Relaxed crystal structures

Mg32CrV7O40 (P2/m), relaxed in r2SCANh:
{"group": "P2/m", "cell": {"a": 9.466, "b": 8.426, "c": 9.435, "beta": 90.26}, "sites": [["Cr", "1a", 0, 0, 0], ["V", "1b", 0, 0.5, 0], ["V", "1g", 0.5, 0, 0.5], ["V", "1h", 0.5, 0.5, 0.5], ["V", "2j", 0.5, 0.2501, 0], ["V", "2k", 0, 0.2498, 0.5], ["O", "1d", 0.5, 0, 0], ["O", "1c", 0, 0, 0.5], ["O", "1e", 0.5, 0.5, 0], ["O", "1f", 0, 0.5, 0.5], ["O", "2i", 0, 0.2449, 0], ["O", "2l", 0.5, 0.2501, 0.5], ["O", "2m", 0.2138, 0, 0.8938], ["O", "2m", 0.0995, 0, 0.2021], ["O", "2m", 0.7036, 0, 0.401], ["O", "2m", 0.6022, 0, 0.7047], ["O", "2n", 0.2038, 0.5, 0.8991], ["O", "2n", 0.1003, 0.5, 0.2037], ["O", "2n", 0.7043, 0.5, 0.3995], ["O", "2n", 0.602, 0.5, 0.7042], ["O", "4o", 0.7046, 0.2501, 0.8995], ["O", "4o", 0.5994, 0.2514, 0.2054], ["O", "4o", 0.2037, 0.2499, 0.3985], ["O", "4o", 0.1014, 0.25, 0.7043], ["Mg", "2m", 0.2998, 0, 0.0972], ["Mg", "2m", 0.8979, 0, 0.2989], ["Mg", "2m", 0.7996, 0, 0.6002], ["Mg", "2m", 0.4032, 0, 0.7978], ["Mg", "2n", 0.2991, 0.5, 0.0992], ["Mg", "2n", 0.8998, 0.5, 0.2993], ["Mg", "2n", 0.7996, 0.5, 0.5998], ["Mg", "2n", 0.401, 0.5, 0.7988], ["Mg", "4o", 0.7971, 0.2483, 0.1008], ["Mg", "4o", 0.3998, 0.2503, 0.2991], ["Mg", "4o", 0.2997, 0.25, 0.5992], ["Mg", "4o", 0.9005, 0.2498, 0.7991]]}

Mg32V7MoO40 (P2/m), relaxed in r2SCAN+U:
{"group": "P2/m", "cell": {"a": 9.538, "b": 8.505, "c": 9.478, "beta": 90.49}, "sites": [["Mo", "1a", 0, 0, 0], ["V", "1b", 0, 0.5, 0], ["V", "1g", 0.5, 0, 0.5], ["V", "1h", 0.5, 0.5, 0.5], ["V", "2j", 0.5, 0.2502, 0], ["V", "2k", 0, 0.2498, 0.5], ["O", "1d", 0.5, 0, 0], ["O", "1c", 0, 0, 0.5], ["O", "1e", 0.5, 0.5, 0], ["O", "1f", 0, 0.5, 0.5], ["O", "2i", 0, 0.2531, 0], ["O", "2l", 0.5, 0.2502, 0.5], ["O", "2m", 0.2249, 0, 0.8875], ["O", "2m", 0.1015, 0, 0.2071], ["O", "2m", 0.7028, 0, 0.403], ["O", "2m", 0.603, 0, 0.7047], ["O", "2n", 0.205, 0.5, 0.8984], ["O", "2n", 0.1005, 0.5, 0.2048], ["O", "2n", 0.7041, 0.5, 0.3997], ["O", "2n", 0.603, 0.5, 0.7041], ["O", "4o", 0.7049, 0.25, 0.8997], ["O", "4o", 0.5974, 0.2529, 0.2066], ["O", "4o", 0.2038, 0.2505, 0.3989], ["O", "4o", 0.1019, 0.2498, 0.7044], ["Mg", "2m", 0.3021, 0, 0.0954], ["Mg", "2m", 0.8953, 0, 0.3008], ["Mg", "2m", 0.7992, 0, 0.5999], ["Mg", "2m", 0.4074, 0, 0.7953], ["Mg", "2n", 0.2989, 0.5, 0.0988], ["Mg", "2n", 0.8993, 0.5, 0.2992], ["Mg", "2n", 0.7996, 0.5, 0.5992], ["Mg", "2n", 0.4021, 0.5, 0.7983], ["Mg", "4o", 0.7942, 0.2489, 0.1025], ["Mg", "4o", 0.3991, 0.251, 0.2994], ["Mg", "4o", 0.3005, 0.2503, 0.5988], ["Mg", "4o", 0.9001, 0.2521, 0.7979]]}

Mg32PtV7O40 (P2/m), relaxed in r2SCAN+U:
{"group": "P2/m", "cell": {"a": 9.576, "b": 8.446, "c": 9.468, "beta": 90.9}, "sites": [["Pt", "1a", 0, 0, 0], ["V", "1b", 0, 0.5, 0], ["V", "1g", 0.5, 0, 0.5], ["V", "1h", 0.5, 0.5, 0.5], ["V", "2j", 0.5, 0.25, 0], ["V", "2k", 0, 0.2494, 0.5], ["O", "1d", 0.5, 0, 0], ["O", "1c", 0, 0, 0.5], ["O", "1e", 0.5, 0.5, 0], ["O", "1f", 0, 0.5, 0.5], ["O", "2i", 0, 0.2459, 0], ["O", "2l", 0.5, 0.2502, 0.5], ["O", "2m", 0.2343, 0, 0.8816], ["O", "2m", 0.0968, 0, 0.1999], ["O", "2m", 0.7017, 0, 0.4051], ["O", "2m", 0.6063, 0, 0.7052], ["O", "2n", 0.2038, 0.5, 0.8986], ["O", "2n", 0.0993, 0.5, 0.2037], ["O", "2n", 0.7042, 0.5, 0.4006], ["O", "2n", 0.6047, 0.5, 0.7042], ["O", "4o", 0.7058, 0.2496, 0.9006], ["O", "4o", 0.5953, 0.2541, 0.2078], ["O", "4o", 0.2024, 0.2494, 0.3975], ["O", "4o", 0.1022, 0.2495, 0.7047], ["Mg", "2m", 0.2996, 0, 0.0903], ["Mg", "2m", 0.8918, 0, 0.2972], ["Mg", "2m", 0.7997, 0, 0.5998], ["Mg", "2m", 0.4126, 0, 0.7937], ["Mg", "2n", 0.2986, 0.5, 0.0976], ["Mg", "2n", 0.8984, 0.5, 0.299], ["Mg", "2n", 0.8005, 0.5, 0.5999], ["Mg", "2n", 0.4025, 0.5, 0.7981], ["Mg", "4o", 0.793, 0.244, 0.1034], ["Mg", "4o", 0.3978, 0.2512, 0.2988], ["Mg", "4o", 0.3011, 0.25, 0.5985], ["Mg", "4o", 0.9011, 0.2511, 0.7991]]}

Mg32BeV7O40 (P4/m), relaxed in r2SCAN+U:
{"group": "P4/m", "cell": {"a": 9.435, "c": 8.436}, "sites": [["Be", "1a", 0, 0, 0], ["V", "1b", 0, 0, 0.5], ["V", "1c", 0.5, 0.5, 0], ["V", "1d", 0.5, 0.5, 0.5], ["V", "4i", 0, 0.5, 0.2499], ["O", "2e", 0, 0.5, 0], ["O", "2f", 0, 0.5, 0.5], ["O", "2g", 0, 0, 0.2353], ["O", "2h", 0.5, 0.5, 0.2498], ["O", "4j", 0.1931, 0.9048, 0], ["O", "4j", 0.7049, 0.3975, 0], ["O", "4k", 0.2031, 0.8996, 0.5], ["O", "4k", 0.7048, 0.3992, 0.5], ["O", "8l", 0.7045, 0.899, 0.2502], ["O", "8l", 0.6023, 0.2039, 0.2488], ["Mg", "4j", 0.2955, 0.0988, 0], ["Mg", "4j", 0.4, 0.8, 0], ["Mg", "4k", 0.2991, 0.0995, 0.5], ["Mg", "4k", 0.3993, 0.7997, 0.5], ["Mg", "8l", 0.8017, 0.0983, 0.2471], ["Mg", "8l", 0.4003, 0.2986, 0.2497]]}

Mg24CrV5O30 (C2/m), relaxed in r2SCAN+U:
{"group": "C2/m", "cell": {"a": 9.504, "b": 12.664, "c": 9.475, "beta": 90.24}, "sites": [["Cr", "2a", 0, 0, 0], ["V", "2d", 0, 0.5, 0.5], ["V", "4g", 0, 0.3321, 0], ["V", "4h", 0, 0.1664, 0.5], ["O", "2b", 0, 0.5, 0], ["O", "2c", 0, 0, 0.5], ["O", "4g", 0, 0.1619, 0], ["O", "4h", 0, 0.3332, 0.5], ["O", "4i", 0.213, 0, 0.8948], ["O", "4i", 0.101, 0, 0.2046], ["O", "4i", 0.7036, 0, 0.4002], ["O", "4i", 0.6016, 0, 0.7048], ["O", "8j", 0.7043, 0.1672, 0.8993], ["O", "8j", 0.5993, 0.168, 0.2049], ["O", "8j", 0.2043, 0.1667, 0.3991], ["O", "8j", 0.1017, 0.1663, 0.7045], ["Mg", "4i", 0.2998, 0, 0.098], ["Mg", "4i", 0.8985, 0, 0.299], ["Mg", "4i", 0.7991, 0, 0.5996], ["Mg", "4i", 0.4029, 0, 0.7982], ["Mg", "8j", 0.7971, 0.1655, 0.1005], ["Mg", "8j", 0.3998, 0.1671, 0.2992], ["Mg", "8j", 0.2998, 0.1666, 0.5994], ["Mg", "8j", 0.9004, 0.1661, 0.7984]]}

Mg24CrV5O30 (P-1), relaxed in r2SCAN+U:
{"group": "P-1", "cell": {"a": 7.917, "b": 7.916, "c": 10.371, "alpha": 109.1, "beta": 108.84, "gamma": 93.88}, "sites": [["Cr", "1a", 0, 0, 0], ["V", "1b", 0, 0, 0.5], ["V", "2i", 0.6688, 0.3322, 0.1661], ["V", "2i", 0.3337, 0.6668, 0.333], ["O", "2i", 0.8383, 0.1618, 0.081], ["O", "2i", 0.5029, 0.501, 0.2498], ["O", "2i", 0.1667, 0.8334, 0.4163], ["O", "2i", 0.2488, 0.1781, 0.1942], ["O", "2i", 0.9055, 0.5032, 0.3524], ["O", "2i", 0.5701, 0.8372, 0.5182], ["O", "2i", 0.2374, 0.1708, 0.6865], ["O", "2i", 0.9044, 0.5043, 0.8531], ["O", "2i", 0.5705, 0.8374, 0.0195], ["O", "2i", 0.0328, 0.1692, 0.8801], ["O", "2i", 0.6999, 0.5019, 0.0464], ["O", "2i", 0.3664, 0.8363, 0.2133], ["O", "2i", 0.034, 0.1694, 0.3804], ["O", "2i", 0.6992, 0.501, 0.5455], ["O", "2i", 0.3629, 0.8361, 0.7132], ["Mg", "2i", 0.0714, 0.3346, 0.268], ["Mg", "2i", 0.7339, 0.6675, 0.4329], ["Mg", "2i", 0.4, 0.0007, 0.5998], ["Mg", "2i", 0.0668, 0.3345, 0.7667], ["Mg", "2i", 0.7321, 0.6672, 0.9317], ["Mg", "2i", 0.4021, 0.0037, 0.1023], ["Mg", "2i", 0.8665, 0.3333, 0.9652], ["Mg", "2i", 0.5331, 0.6668, 0.1325], ["Mg", "2i", 0.2014, 0.0018, 0.2998], ["Mg", "2i", 0.8669, 0.333, 0.4658], ["Mg", "2i", 0.5294, 0.665, 0.6307], ["Mg", "2i", 0.1984, 0.001, 0.7988]]}

Mg24CrV5O30 (P1), relaxed in r2SCAN+U:
{"group": "P1", "cell": {"a": 7.925, "b": 7.903, "c": 10.362, "alpha": 108.87, "beta": 108.88, "gamma": 94.14}, "sites": [["Cr", "1a", 0.731, 0.6667, 0.4293], ["V", "1a", -0.0012, -0.0029, 0.501], ["V", "1a", 0.667, 0.334, 0.1671], ["V", "1a", 0.3326, 0.6677, 0.8333], ["V", "1a", 0.335, 0.6662, 0.3337], ["V", "1a", 0.6665, 0.3342, 0.6659], ["O", "1a", 0.8361, 0.1636, 0.0818], ["O", "1a", 0.1651, 0.8368, 0.9208], ["O", "1a", 0.4817, 0.4861, 0.2355], ["O", "1a", 0.5003, 0.5011, 0.7498], ["O", "1a", 0.1667, 0.8331, 0.4167], ["O", "1a", 0.8332, 0.1665, 0.5834], ["O", "1a", 0.2316, 0.1651, 0.1827], ["O", "1a", 0.7666, 0.8322, 0.8168], ["O", "1a", 0.908, 0.5022, 0.3521], ["O", "1a", 0.0949, 0.4964, 0.6467], ["O", "1a", 0.5708, 0.8409, 0.5218], ["O", "1a", 0.4281, 0.1633, 0.4796], ["O", "1a", 0.2379, 0.1714, 0.686], ["O", "1a", 0.76, 0.8275, 0.312], ["O", "1a", 0.9039, 0.5037, 0.8522], ["O", "1a", 0.094, 0.4973, 0.1469], ["O", "1a", 0.5706, 0.8369, 0.0197], ["O", "1a", 0.4303, 0.1622, 0.9801], ["O", "1a", 0.0323, 0.168, 0.8834], ["O", "1a", 0.9665, 0.8331, 0.118], ["O", "1a", 0.6989, 0.5026, 0.0466], ["O", "1a", 0.2977, 0.4967, 0.9503], ["O", "1a", 0.3668, 0.8351, 0.214], ["O", "1a", 0.6341, 0.1657, 0.7863], ["O", "1a", 0.0316, 0.1678, 0.3804], ["O", "1a", 0.9822, 0.8402, 0.632], ["O", "1a", 0.6995, 0.5044, 0.5449], ["O", "1a", 0.301, 0.4971, 0.453], ["O", "1a", 0.3697, 0.8367, 0.7144], ["O", "1a", 0.6334, 0.1642, 0.2865], ["Mg", "1a", 0, -0.0005, 0.0004], ["Mg", "1a", 0.0676, 0.3328, 0.2657], ["Mg", "1a", 0.9355, 0.6689, 0.7347], ["Mg", "1a", 0.2655, 0.3327, 0.5663], ["Mg", "1a", 0.4005, 0.0025, 0.6009], ["Mg", "1a", 0.5981, 1.0001, 0.4001], ["Mg", "1a", 0.0668, 0.3339, 0.7667], ["Mg", "1a", 0.9335, 0.6655, 0.2319], ["Mg", "1a", 0.734, 0.668, 0.9333], ["Mg", "1a", 0.2607, 0.3292, 0.0629], ["Mg", "1a", 0.3998, 0.0003, 0.1], ["Mg", "1a", 0.6007, 0.9995, 0.9001], ["Mg", "1a", 0.8655, 0.3331, 0.9657], ["Mg", "1a", 0.1333, 0.6669, 0.034], ["Mg", "1a", 0.5289, 0.6633, 0.1302], ["Mg", "1a", 0.4671, 0.3339, 0.8671], ["Mg", "1a", 0.1982, -0.0008, 0.2988], ["Mg", "1a", 0.8037, 1.0004, 0.7023], ["Mg", "1a", 0.8669, 0.3328, 0.4656], ["Mg", "1a", 0.135, 0.6686, 0.5357], ["Mg", "1a", 0.5337, 0.6682, 0.6335], ["Mg", "1a", 0.4635, 0.3319, 0.3637], ["Mg", "1a", 0.2034, 0.002, 0.8025], ["Mg", "1a", 0.8001, 1.0001, 0.1997]]}
